Relaxed structures from a DFT study of Cu on W's site in free-standing monolayer 2H-WSe2

They can include metastable forms and reference structures, such as a clean host or a free molecule. Learned potentials proposed many of the starting structures, and made any amorphous part.

A slab (CuSe72W35, charge +1, net moment 2 μB), relaxed in HSE06:
108
Lattice="19.7233 0 0 -9.8616 17.0809 0 0 0 19" pbc="T T F"
Se 6.561 1.894 7.838
Se 9.853 1.897 7.834
Se 13.135 1.899 7.837
Se 16.419 1.914 7.84
Se 4.921 4.736 7.838
Se 8.208 4.738 7.84
Se 11.495 4.743 7.837
Se -1.656 4.806 7.816
Se 1.642 4.807 7.813
Se 14.78 4.755 7.837
Se -3.294 7.606 7.834
Se -0.001 7.617 7.838
Se 3.29 7.603 7.839
Se 6.57 7.582 7.835
Se 9.856 7.582 7.837
Se 13.143 7.587 7.834
Se -4.923 10.425 7.834
Se -1.637 10.443 7.834
Se 1.648 10.446 7.834
Se 4.932 10.436 7.836
Se 8.211 10.422 7.836
Se 11.508 10.42 7.837
Se -6.527 13.242 7.812
Se -3.268 13.273 7.839
Se 0.008 13.285 7.834
Se 3.29 13.287 7.841
Se 6.558 13.272 7.813
Se 9.867 13.259 7.842
Se -4.884 16.101 7.813
Se -1.633 16.13 7.839
Se 1.644 16.134 7.836
Se 4.919 16.125 7.818
Se 3.242 1.872 7.869
Se -0.027 1.993 7.868
Se -8.159 16.06 7.871
Se 8.263 16.152 7.931
W 9.865 0.004 9.5
W 16.369 0.013 9.499
Cu 0.241 0.157 9.499
W 4.916 2.84 9.501
W 8.208 2.838 9.5
W 11.492 2.845 9.5
W 14.774 2.857 9.499
W 1.609 2.961 9.501
W 18.012 2.95 9.5
W -3.297 5.716 9.5
W 0 5.72 9.5
W 3.284 5.702 9.501
W 6.562 5.688 9.501
W 9.853 5.688 9.5
W 13.139 5.696 9.5
W 4.936 8.541 9.5
W 8.21 8.528 9.5
W 11.503 8.529 9.5
W 14.787 8.537 9.5
W -1.649 8.552 9.5
W 1.646 8.555 9.5
W -6.561 11.37 9.5
W -3.281 11.377 9.5
W 0.006 11.391 9.5
W 3.29 11.386 9.5
W 6.572 11.386 9.5
W 9.859 11.362 9.5
W 11.566 14.114 9.499
W -4.914 14.221 9.5
W -1.63 14.23 9.5
W 1.644 14.237 9.499
W 4.942 14.238 9.499
W 8.184 14.159 9.5
W -6.496 16.999 9.5
W -3.284 17.073 9.5
W 3.287 17.079 9.499
Se 3.242 1.871 11.132
Se -0.028 1.993 11.133
Se -8.161 16.061 11.127
Se 8.262 16.151 11.068
Se 6.561 1.894 11.163
Se 9.853 1.897 11.166
Se 13.135 1.899 11.162
Se 16.419 1.913 11.159
Se 4.921 4.736 11.164
Se 8.209 4.738 11.161
Se 11.496 4.742 11.163
Se -1.657 4.806 11.185
Se 1.641 4.807 11.188
Se 14.78 4.755 11.163
Se -3.294 7.606 11.166
Se -0.002 7.617 11.163
Se 3.29 7.603 11.162
Se 6.57 7.583 11.166
Se 9.856 7.582 11.163
Se 13.143 7.587 11.166
Se -4.923 10.425 11.166
Se -1.637 10.443 11.166
Se 1.648 10.447 11.166
Se 4.932 10.437 11.163
Se 8.211 10.422 11.163
Se 11.508 10.42 11.162
Se -6.528 13.243 11.188
Se -3.268 13.273 11.161
Se 0.009 13.285 11.166
Se 3.29 13.287 11.158
Se 6.558 13.272 11.185
Se 9.867 13.259 11.157
Se -4.884 16.1 11.187
Se -1.633 16.129 11.161
Se 1.645 16.134 11.163
Se 4.92 16.125 11.18

A slab (CuSe72W35, net moment 1 μB), relaxed in HSE06:
108
Lattice="19.7233 0 0 -9.8616 17.0809 0 0 0 19" pbc="T T F"
Se 8.096 16.057 7.711
Se 13.132 1.901 7.842
Se 16.442 1.926 7.833
Se 8.215 10.423 7.85
Se 6.539 13.241 7.807
Se 3.267 13.271 7.841
Se 9.892 13.277 7.848
Se 1.624 16.128 7.85
Se 4.872 16.118 7.801
Se 6.551 1.896 7.9
Se 9.846 1.899 7.866
Se 4.918 4.725 7.9
Se 8.205 4.738 7.878
Se 11.497 4.746 7.859
Se -1.636 4.795 7.863
Se 1.646 4.772 7.892
Se 14.79 4.759 7.854
Se -3.287 7.604 7.862
Se 0.003 7.603 7.881
Se 3.288 7.591 7.881
Se 6.569 7.578 7.87
Se 9.858 7.585 7.862
Se 13.147 7.592 7.858
Se -4.922 10.434 7.864
Se -1.64 10.44 7.867
Se 1.639 10.435 7.863
Se 4.921 10.423 7.854
Se 11.515 10.431 7.861
Se -6.533 13.271 7.871
Se -3.277 13.28 7.882
Se -0.005 13.281 7.862
Se -4.907 16.118 7.893
Se -1.644 16.131 7.879
Se -0.014 1.9 8.019
Se 3.234 1.866 7.983
Se -8.216 16.114 8.003
W 8.186 14.206 9.43
W 6.533 17.064 9.419
W 9.866 0.001 9.528
W 8.214 2.842 9.543
W 11.499 2.846 9.517
W 14.781 2.847 9.499
W 18.021 2.941 9.546
W -3.292 5.714 9.526
W 6.568 5.691 9.544
W 9.859 5.691 9.527
W 13.145 5.695 9.518
W 4.934 8.543 9.531
W 8.215 8.535 9.522
W 11.505 8.535 9.522
W 14.79 8.539 9.525
W -1.648 8.551 9.533
W 1.646 8.553 9.538
W -6.558 11.373 9.532
W -3.28 11.377 9.534
W 0.003 11.388 9.529
W 3.285 11.385 9.517
W 6.565 11.375 9.506
W 9.857 11.377 9.51
W -1.63 14.229 9.538
W 1.642 14.232 9.515
W 4.921 14.228 9.478
W 3.272 17.078 9.5
W 4.925 2.843 9.581
W 1.611 2.958 9.617
W 0.004 5.719 9.556
W 3.29 5.709 9.559
W 11.558 14.139 9.562
W -4.905 14.223 9.559
W -6.492 16.995 9.62
W -3.272 17.074 9.558
Cu 0.421 0.235 9.759
Se 8.322 16.197 10.975
Se 16.42 1.862 11.139
Se 6.576 13.299 11.141
Se 4.944 16.128 11.136
Se 3.269 1.888 11.239
Se 6.587 1.895 11.222
Se 9.871 1.897 11.192
Se 13.148 1.892 11.168
Se 8.223 4.746 11.198
Se 11.506 4.742 11.182
Se 14.784 4.737 11.175
Se -1.667 4.803 11.225
Se 4.935 4.755 11.223
Se -3.297 7.603 11.192
Se -0.004 7.624 11.204
Se 3.296 7.62 11.205
Se 6.578 7.598 11.195
Se 9.861 7.591 11.185
Se 13.144 7.587 11.185
Se -4.924 10.422 11.194
Se -1.636 10.441 11.197
Se 4.933 10.449 11.183
Se 8.212 10.438 11.176
Se 11.498 10.432 11.181
Se 1.65 10.453 11.193
Se -6.529 13.232 11.232
Se -3.258 13.264 11.206
Se 0.017 13.283 11.192
Se 3.299 13.292 11.166
Se 9.823 13.288 11.154
Se -1.613 16.125 11.204
Se 1.655 16.129 11.179
Se -0.024 2.067 11.289
Se 1.652 4.839 11.26
Se -8.077 16.025 11.287
Se -4.841 16.091 11.261

A slab (CuSe72W35, net moment 5 μB), relaxed in HSE06:
108
Lattice="19.7233 0 0 -9.8616 17.0809 0 0 0 19" pbc="T T F"
Se 6.58 1.897 7.839
Se 9.862 1.899 7.837
Se 13.145 1.897 7.839
Se 4.933 4.749 7.839
Se 8.219 4.745 7.839
Se 11.505 4.745 7.839
Se 14.791 4.749 7.839
Se -1.644 4.784 7.817
Se 1.645 4.784 7.817
Se -3.289 7.599 7.837
Se 0 7.605 7.84
Se 3.29 7.599 7.837
Se 6.576 7.591 7.837
Se 9.862 7.591 7.839
Se 13.148 7.591 7.837
Se -4.925 10.433 7.837
Se -1.641 10.439 7.835
Se 1.641 10.439 7.835
Se 4.925 10.432 7.837
Se 8.215 10.434 7.839
Se 11.508 10.434 7.839
Se -6.541 13.265 7.817
Se -3.275 13.278 7.84
Se 0 13.282 7.835
Se 3.275 13.278 7.84
Se 6.54 13.263 7.816
Se -4.896 16.113 7.817
Se -1.636 16.13 7.837
Se 1.636 16.13 7.837
Se 4.896 16.112 7.816
Se 0 1.935 7.884
Se 3.288 1.898 7.85
Se 16.438 1.897 7.851
Se 9.862 13.286 7.851
Se -8.186 16.114 7.884
Se 8.184 16.112 7.883
Cu 0 -0.001 9.5
W 9.862 0.002 9.5
W 8.222 2.846 9.5
W 11.503 2.846 9.5
W -1.672 2.931 9.5
W 1.674 2.931 9.5
W 4.939 2.851 9.5
W 14.786 2.851 9.5
W -3.285 5.705 9.5
W 0.001 5.707 9.5
W 3.287 5.705 9.5
W 6.576 5.696 9.5
W 9.862 5.693 9.5
W 13.149 5.696 9.5
W -1.646 8.548 9.5
W 1.647 8.548 9.5
W 4.933 8.539 9.5
W 8.216 8.538 9.5
W 11.508 8.538 9.5
W 14.791 8.539 9.5
W -6.564 11.383 9.5
W -3.282 11.381 9.5
W 0 11.387 9.5
W 3.282 11.38 9.5
W 6.563 11.382 9.5
W 9.861 11.378 9.5
W -8.159 14.167 9.5
W -4.919 14.227 9.5
W -1.635 14.232 9.5
W 1.635 14.232 9.5
W 4.919 14.227 9.5
W 8.159 14.165 9.5
W -6.487 17.065 9.5
W -3.277 17.074 9.5
W 3.278 17.073 9.5
W 6.486 17.063 9.5
Se 0.001 1.935 11.116
Se 3.288 1.898 11.15
Se 16.438 1.896 11.149
Se 9.862 13.286 11.149
Se -8.186 16.114 11.115
Se 8.185 16.112 11.117
Se 6.58 1.897 11.161
Se 9.862 1.899 11.163
Se 13.145 1.897 11.161
Se 4.934 4.749 11.161
Se 8.219 4.745 11.161
Se 11.505 4.745 11.161
Se 14.791 4.749 11.161
Se -1.644 4.784 11.184
Se 1.645 4.784 11.183
Se -3.289 7.599 11.163
Se 0 7.605 11.161
Se 3.29 7.599 11.163
Se 6.576 7.591 11.163
Se 9.862 7.591 11.161
Se 13.148 7.591 11.164
Se -4.925 10.433 11.163
Se -1.641 10.44 11.165
Se 1.641 10.439 11.165
Se 4.925 10.432 11.163
Se 8.215 10.434 11.161
Se 11.508 10.435 11.161
Se -6.54 13.264 11.183
Se -3.275 13.278 11.161
Se 0 13.282 11.165
Se 3.275 13.278 11.16
Se 6.541 13.263 11.183
Se -4.896 16.113 11.183
Se -1.636 16.13 11.163
Se 1.636 16.13 11.163
Se 4.896 16.112 11.184

A slab (CuSe72W35, net moment 3 μB), relaxed in HSE06:
108
Lattice="19.7233 0 0 -9.8616 17.0809 0 0 0 19" pbc="T T F"
Se 8.095 16.061 7.728
Se 6.536 13.243 7.815
Se 4.875 16.119 7.815
Se 6.553 1.896 7.904
Se 9.848 1.899 7.875
Se 13.136 1.902 7.857
Se 16.445 1.921 7.856
Se 4.918 4.727 7.904
Se 8.207 4.738 7.885
Se 11.498 4.745 7.868
Se -1.637 4.796 7.868
Se 1.644 4.774 7.897
Se 14.792 4.758 7.865
Se -3.286 7.605 7.871
Se 0.003 7.604 7.888
Se 3.287 7.591 7.887
Se 6.569 7.578 7.875
Se 9.859 7.585 7.868
Se 13.148 7.591 7.866
Se -4.919 10.433 7.871
Se -1.639 10.441 7.874
Se 1.64 10.436 7.871
Se 4.921 10.424 7.862
Se 8.216 10.425 7.857
Se 11.517 10.43 7.865
Se -6.527 13.265 7.867
Se -3.275 13.281 7.887
Se -0.003 13.282 7.871
Se 3.267 13.273 7.852
Se 9.887 13.281 7.856
Se -4.906 16.117 7.897
Se -1.644 16.132 7.887
Se 1.626 16.13 7.862
Se -0.018 1.912 8.001
Se 3.237 1.869 7.973
Se -8.214 16.108 7.999
W 8.178 14.201 9.441
W 6.526 17.062 9.441
W 9.865 0.002 9.538
W 8.213 2.842 9.55
W 11.499 2.846 9.528
W 14.783 2.852 9.515
W -3.291 5.716 9.536
W 6.568 5.691 9.55
W 9.859 5.692 9.534
W 13.146 5.696 9.528
W -4.932 8.539 9.532
W 4.934 8.542 9.538
W 8.215 8.535 9.528
W 11.506 8.536 9.528
W -1.647 8.552 9.541
W 1.646 8.554 9.545
W -6.557 11.373 9.536
W -3.279 11.379 9.541
W 0.004 11.389 9.537
W 3.285 11.385 9.526
W 6.564 11.377 9.514
W 9.862 11.376 9.515
W -1.631 14.229 9.545
W 1.641 14.233 9.526
W 4.923 14.229 9.49
W 3.274 17.077 9.514
W 4.923 2.842 9.582
W 1.614 2.949 9.61
W -1.691 2.953 9.562
W 0.001 5.72 9.562
W 3.289 5.707 9.564
W -8.15 14.139 9.561
W -4.907 14.221 9.562
W -6.501 17.004 9.61
W -3.274 17.075 9.564
Cu 0.381 0.219 9.739
Se 8.298 16.178 11.015
Se 3.266 1.886 11.237
Se 6.583 1.896 11.226
Se 9.869 1.898 11.202
Se 13.148 1.894 11.18
Se 16.422 1.862 11.153
Se 8.222 4.747 11.204
Se 11.505 4.743 11.191
Se 14.785 4.742 11.187
Se -1.667 4.813 11.239
Se 4.933 4.752 11.227
Se -3.296 7.606 11.201
Se -0.003 7.624 11.211
Se 3.295 7.617 11.211
Se 6.579 7.597 11.202
Se 9.861 7.592 11.191
Se 13.144 7.589 11.192
Se -4.923 10.423 11.201
Se -1.636 10.442 11.205
Se 4.933 10.447 11.19
Se 8.214 10.439 11.18
Se 11.5 10.433 11.187
Se 1.651 10.452 11.201
Se -6.527 13.23 11.239
Se -3.26 13.266 11.211
Se 0.016 13.284 11.201
Se 3.298 13.291 11.176
Se 6.574 13.296 11.154
Se 9.824 13.29 11.153
Se -1.617 16.126 11.211
Se 1.653 16.13 11.19
Se 4.94 16.126 11.154
Se -0.03 2.049 11.272
Se 1.65 4.829 11.259
Se -8.102 16.031 11.271
Se -4.855 16.095 11.259

A slab (CuSe72W35, net moment 3 μB), relaxed in HSE06:
108
Lattice="19.7233 0 0 -9.8616 17.0809 0 0 0 19" pbc="T T F"
Se 6.585 1.899 7.838
Se 9.865 1.9 7.836
Se 13.146 1.897 7.839
Se 8.222 4.747 7.839
Se 11.508 4.746 7.839
Se 14.793 4.748 7.839
Se -1.642 4.782 7.817
Se 1.648 4.79 7.812
Se 4.937 4.753 7.838
Se -3.289 7.598 7.837
Se 0 7.605 7.84
Se 3.291 7.6 7.837
Se 6.578 7.593 7.836
Se 9.864 7.592 7.839
Se 13.15 7.592 7.837
Se -4.925 10.433 7.837
Se -1.642 10.439 7.835
Se 1.64 10.438 7.835
Se 4.924 10.431 7.836
Se 8.216 10.436 7.839
Se 11.509 10.437 7.839
Se -6.541 13.268 7.817
Se -3.275 13.278 7.84
Se -0.002 13.281 7.835
Se 3.271 13.275 7.839
Se 6.534 13.259 7.817
Se -4.889 16.112 7.812
Se -1.634 16.13 7.837
Se 1.634 16.129 7.836
Se 4.888 16.109 7.817
Se 0.011 1.926 7.898
Se 3.294 1.901 7.851
Se 16.441 1.892 7.852
Se 9.86 13.291 7.852
Se -8.188 16.127 7.898
Se 8.16 16.098 7.873
W 9.863 0.003 9.5
W 8.225 2.847 9.5
W 11.505 2.847 9.5
W 14.788 2.849 9.5
W -1.669 2.931 9.5
W 1.687 2.946 9.5
W 4.945 2.855 9.5
W -3.283 5.705 9.5
W 0.003 5.706 9.5
W 3.288 5.707 9.5
W 6.579 5.699 9.5
W 9.865 5.695 9.5
W 13.151 5.697 9.5
W -4.931 8.54 9.5
W -1.646 8.548 9.5
W 1.647 8.548 9.5
W 4.934 8.539 9.5
W 8.218 8.54 9.5
W 11.509 8.54 9.5
W -6.563 11.385 9.5
W -3.282 11.381 9.5
W -0.001 11.386 9.5
W 3.28 11.379 9.5
W 6.561 11.379 9.5
W 9.862 11.382 9.5
W -8.158 14.17 9.5
W -4.919 14.23 9.5
W -1.635 14.232 9.5
W 1.633 14.231 9.5
W 4.912 14.223 9.5
W 8.15 14.164 9.5
Cu 9.792 17.04 9.5
W -6.466 17.068 9.5
W -3.275 17.075 9.5
W 3.274 17.073 9.5
W 6.48 17.057 9.5
Se 0.011 1.926 11.102
Se 3.294 1.901 11.149
Se 16.441 1.892 11.148
Se 9.86 13.291 11.148
Se -8.188 16.127 11.102
Se 8.16 16.098 11.127
Se 6.585 1.899 11.162
Se 9.865 1.9 11.164
Se 13.146 1.897 11.161
Se 8.222 4.747 11.161
Se 11.508 4.746 11.161
Se 14.793 4.748 11.161
Se -1.642 4.782 11.183
Se 1.648 4.79 11.188
Se 4.937 4.753 11.161
Se -3.288 7.598 11.163
Se 0 7.605 11.16
Se 3.291 7.6 11.163
Se 6.578 7.593 11.164
Se 9.864 7.592 11.161
Se 13.15 7.592 11.163
Se -4.925 10.433 11.163
Se -1.642 10.439 11.165
Se 1.64 10.438 11.165
Se 4.924 10.431 11.164
Se 8.216 10.436 11.161
Se 11.509 10.437 11.161
Se -6.541 13.268 11.184
Se -3.275 13.278 11.16
Se -0.002 13.281 11.165
Se 3.271 13.275 11.161
Se 6.534 13.259 11.183
Se -4.889 16.112 11.188
Se -1.634 16.13 11.163
Se 1.634 16.129 11.164
Se 4.888 16.109 11.183

A slab (CuSe72W35, charge -1, net moment 4 μB), relaxed in r2SCAN+rVV10:
108
Lattice="19.7951 0 0 -9.8975 17.143 0 0 0 19" pbc="T T F"
Se 8.092 16.101 7.7
Se 13.193 1.907 7.85
Se 3.265 13.315 7.842
Se 6.539 13.279 7.796
Se 4.872 16.167 7.796
Se 6.588 1.906 7.902
Se 9.889 1.907 7.871
Se 16.53 1.919 7.859
Se -1.633 4.801 7.865
Se 1.652 4.771 7.903
Se 4.944 4.753 7.902
Se 8.243 4.76 7.88
Se 11.547 4.764 7.864
Se 14.854 4.769 7.86
Se -3.295 7.628 7.868
Se 0.004 7.625 7.885
Se 3.296 7.614 7.881
Se 6.595 7.612 7.872
Se 9.899 7.619 7.864
Se 13.199 7.621 7.86
Se -4.94 10.477 7.868
Se -1.649 10.477 7.869
Se 1.639 10.469 7.865
Se 4.932 10.457 7.855
Se 8.247 10.473 7.851
Se 11.557 10.481 7.86
Se -6.557 13.329 7.865
Se -3.293 13.336 7.885
Se -0.012 13.329 7.865
Se 9.926 13.357 7.86
Se -4.941 16.19 7.903
Se -1.656 16.192 7.881
Se 1.623 16.187 7.854
Se -0.008 1.887 8.01
Se 3.283 1.896 7.955
Se -8.268 16.194 8.011
W 8.171 14.252 9.428
W 6.53 17.095 9.429
W 9.897 0 9.536
W 8.253 2.859 9.549
W 11.55 2.856 9.525
W 14.848 2.855 9.511
W -3.295 5.73 9.535
W 6.601 5.719 9.549
W 9.9 5.717 9.532
W 13.201 5.717 9.525
W -4.949 8.572 9.529
W -1.651 8.582 9.539
W 1.652 8.581 9.544
W 4.948 8.572 9.536
W 8.248 8.576 9.525
W 11.551 8.575 9.525
W -6.584 11.426 9.535
W -3.291 11.424 9.54
W -0.002 11.428 9.534
W 3.289 11.422 9.521
W 6.579 11.417 9.508
W 9.895 11.432 9.511
W -1.641 14.285 9.544
W 1.638 14.282 9.521
W 4.925 14.273 9.481
W 3.279 17.134 9.508
W 1.669 2.933 9.617
W 4.955 2.862 9.583
W -1.668 2.959 9.566
W 0 5.734 9.563
W 3.302 5.732 9.564
W -8.169 14.22 9.566
W -4.932 14.277 9.564
W -6.524 17.123 9.617
W -3.283 17.138 9.564
Cu 0.424 0.246 9.77
Se 8.32 16.233 10.974
Se 16.501 1.852 11.143
Se 9.853 13.366 11.143
Se 6.62 1.907 11.229
Se 9.912 1.906 11.201
Se 13.205 1.897 11.178
Se -1.667 4.823 11.244
Se 4.96 4.78 11.229
Se 8.259 4.769 11.207
Se 11.555 4.762 11.189
Se 14.847 4.752 11.186
Se -3.306 7.63 11.199
Se -0.001 7.647 11.213
Se 3.306 7.643 11.215
Se 6.606 7.632 11.201
Se 9.9 7.627 11.19
Se 13.195 7.619 11.192
Se -4.944 10.466 11.2
Se -1.646 10.479 11.206
Se 1.651 10.487 11.201
Se 4.945 10.484 11.189
Se 8.244 10.489 11.179
Se 11.538 10.483 11.186
Se -6.555 13.289 11.245
Se -3.276 13.32 11.213
Se 0.01 13.331 11.201
Se 3.299 13.334 11.174
Se 6.58 13.34 11.154
Se -1.626 16.186 11.215
Se 1.654 16.186 11.189
Se 4.945 16.173 11.154
Se 3.315 1.914 11.262
Se -0.015 2.045 11.3
Se 1.659 4.83 11.259
Se -8.135 16.109 11.3
Se -4.885 16.166 11.26

A slab (CuSe72W35, charge -1, net moment 2 μB), relaxed in r2SCAN+rVV10:
108
Lattice="19.7951 0 0 -9.8975 17.143 0 0 0 19" pbc="T T F"
Se 8.092 16.1 7.681
Se 13.195 1.908 7.84
Se 13.202 7.618 7.849
Se 4.93 10.455 7.838
Se 8.245 10.467 7.831
Se 11.56 10.476 7.844
Se 3.264 13.315 7.825
Se 6.537 13.277 7.777
Se 9.926 13.346 7.829
Se 1.624 16.187 7.842
Se 4.875 16.171 7.784
Se 6.586 1.907 7.897
Se 9.89 1.907 7.862
Se 16.533 1.923 7.851
Se -1.63 4.795 7.867
Se 1.654 4.772 7.899
Se 4.943 4.751 7.896
Se 8.243 4.758 7.87
Se 11.549 4.763 7.854
Se 14.856 4.767 7.852
Se -3.294 7.626 7.858
Se 0.004 7.623 7.876
Se 3.297 7.614 7.87
Se 6.595 7.609 7.859
Se 9.9 7.615 7.85
Se -4.939 10.475 7.855
Se -1.649 10.477 7.858
Se 1.638 10.469 7.852
Se -6.554 13.328 7.854
Se -3.293 13.337 7.875
Se -0.013 13.329 7.853
Se -4.942 16.193 7.895
Se -1.656 16.193 7.871
Se 0 1.888 8.015
Se 3.279 1.895 7.962
Se -8.28 16.199 8.03
W 8.18 14.252 9.402
W 6.541 17.097 9.415
W 9.899 -0.001 9.525
W 8.254 2.858 9.54
W 11.552 2.855 9.515
W 14.849 2.851 9.504
W -3.295 5.729 9.527
W 6.602 5.719 9.539
W 9.902 5.716 9.521
W 13.202 5.716 9.515
W -4.948 8.572 9.518
W -1.651 8.582 9.529
W 1.653 8.583 9.533
W 4.949 8.574 9.523
W 8.249 8.574 9.51
W 11.552 8.573 9.511
W -6.584 11.426 9.52
W -3.292 11.423 9.528
W -0.002 11.429 9.522
W 3.29 11.424 9.506
W 6.58 11.415 9.489
W 9.893 11.43 9.49
W -8.183 14.21 9.543
W -1.64 14.285 9.533
W 1.64 14.281 9.508
W 4.925 14.271 9.464
W 3.28 17.134 9.496
W -1.67 2.95 9.569
W 1.666 2.945 9.624
W 4.956 2.863 9.58
W 0.004 5.738 9.56
W 3.304 5.736 9.557
W -4.931 14.28 9.554
W -6.516 17.117 9.621
W -3.282 17.137 9.557
Cu 0.461 0.284 9.786
Se 8.345 16.236 10.933
Se 16.5 1.849 11.142
Se 6.586 13.342 11.13
Se 9.852 13.36 11.123
Se 4.95 16.171 11.136
Se 6.623 1.906 11.223
Se 9.915 1.905 11.191
Se 13.205 1.894 11.169
Se -1.667 4.825 11.236
Se 4.963 4.784 11.223
Se 8.261 4.77 11.197
Se 11.555 4.761 11.18
Se 14.847 4.751 11.178
Se -3.306 7.631 11.19
Se 3.309 7.649 11.205
Se 6.608 7.635 11.188
Se 9.901 7.627 11.177
Se 13.195 7.619 11.18
Se -0.001 7.652 11.206
Se -4.946 10.467 11.187
Se -1.646 10.481 11.195
Se 1.653 10.49 11.188
Se 4.948 10.487 11.174
Se 8.245 10.488 11.16
Se 11.535 10.483 11.169
Se -6.564 13.295 11.227
Se -3.277 13.319 11.202
Se 0.012 13.331 11.189
Se 3.302 13.334 11.159
Se -1.623 16.185 11.206
Se 1.657 16.184 11.177
Se 3.317 1.916 11.261
Se -0.01 2.078 11.319
Se 1.665 4.845 11.259
Se -8.122 16.104 11.31
Se -4.878 16.162 11.258

A slab (CuSe72W35, charge -1), relaxed in r2SCAN+rVV10:
108
Lattice="19.7951 0 0 -9.8975 17.143 0 0 0 19" pbc="T T F"
Se 8.118 16.074 7.632
Se 4.868 16.159 7.718
Se 9.872 1.904 7.818
Se 13.182 1.906 7.771
Se 16.536 1.914 7.755
Se 8.229 4.751 7.834
Se 11.536 4.761 7.805
Se 14.847 4.777 7.783
Se -1.652 4.878 7.786
Se 3.3 7.627 7.831
Se 6.589 7.603 7.827
Se 9.891 7.609 7.813
Se 13.192 7.622 7.805
Se -3.305 7.654 7.804
Se 0.006 7.655 7.821
Se -4.946 10.485 7.813
Se -1.654 10.494 7.816
Se 1.642 10.483 7.814
Se 4.939 10.463 7.804
Se 8.246 10.459 7.809
Se 11.554 10.466 7.818
Se -3.311 13.344 7.843
Se -0.019 13.337 7.813
Se 3.271 13.315 7.783
Se 6.572 13.28 7.761
Se 9.947 13.307 7.798
Se -1.675 16.193 7.839
Se 1.616 16.187 7.796
Se 6.559 1.899 7.868
Se -0.033 2.027 7.893
Se 4.932 4.735 7.861
Se 1.657 4.79 7.855
Se -6.593 13.343 7.863
Se -4.973 16.193 7.891
Se 3.234 1.864 7.959
Se -8.374 16.232 8.088
W 6.57 17.059 9.325
W 14.851 2.85 9.416
W -1.657 2.999 9.43
W 8.264 14.235 9.373
W 4.928 14.284 9.417
W 3.288 17.14 9.433
W 9.892 -0.001 9.482
W 8.239 2.851 9.504
W 11.548 2.851 9.461
W -3.313 5.749 9.463
W 3.306 5.747 9.515
W 6.589 5.709 9.505
W 9.893 5.708 9.48
W 13.199 5.71 9.46
W -0.003 5.769 9.498
W -4.955 8.579 9.474
W -1.654 8.595 9.481
W 1.651 8.595 9.491
W 4.948 8.581 9.489
W 8.245 8.561 9.48
W 11.544 8.559 9.476
W -6.582 11.409 9.491
W -3.299 11.427 9.491
W -0.002 11.439 9.482
W 3.296 11.43 9.47
W 6.583 11.414 9.463
W 9.893 11.416 9.475
W -4.936 14.276 9.541
W -1.648 14.284 9.498
W 1.644 14.283 9.464
W -3.296 17.139 9.531
W 4.931 2.85 9.555
W 1.625 2.962 9.593
W 11.552 14.198 9.577
W -6.587 17.064 9.624
Cu 0.391 0.366 9.776
Se 8.39 16.286 10.865
Se 16.541 1.851 11.016
Se 9.914 1.904 11.146
Se 13.222 1.898 11.101
Se 14.847 4.735 11.111
Se 11.556 4.752 11.129
Se -3.312 7.637 11.139
Se 9.897 7.611 11.144
Se 13.196 7.606 11.135
Se 1.653 10.5 11.149
Se 4.948 10.493 11.145
Se 8.236 10.47 11.137
Se 11.541 10.46 11.143
Se 0.015 13.339 11.15
Se 3.311 13.346 11.118
Se 6.607 13.362 11.08
Se 1.667 16.192 11.124
Se 4.97 16.19 11.073
Se 3.273 1.905 11.233
Se 6.607 1.904 11.195
Se -1.677 4.832 11.155
Se 4.947 4.778 11.188
Se 8.253 4.762 11.159
Se 1.655 4.88 11.205
Se 6.599 7.626 11.155
Se -0.008 7.667 11.159
Se 3.304 7.66 11.167
Se -4.944 10.461 11.155
Se -1.647 10.487 11.153
Se -6.565 13.263 11.203
Se -3.276 13.315 11.176
Se 9.84 13.309 11.151
Se -4.888 16.158 11.237
Se -1.625 16.185 11.169
Se -0.022 2.141 11.264
Se -8.093 16.015 11.368
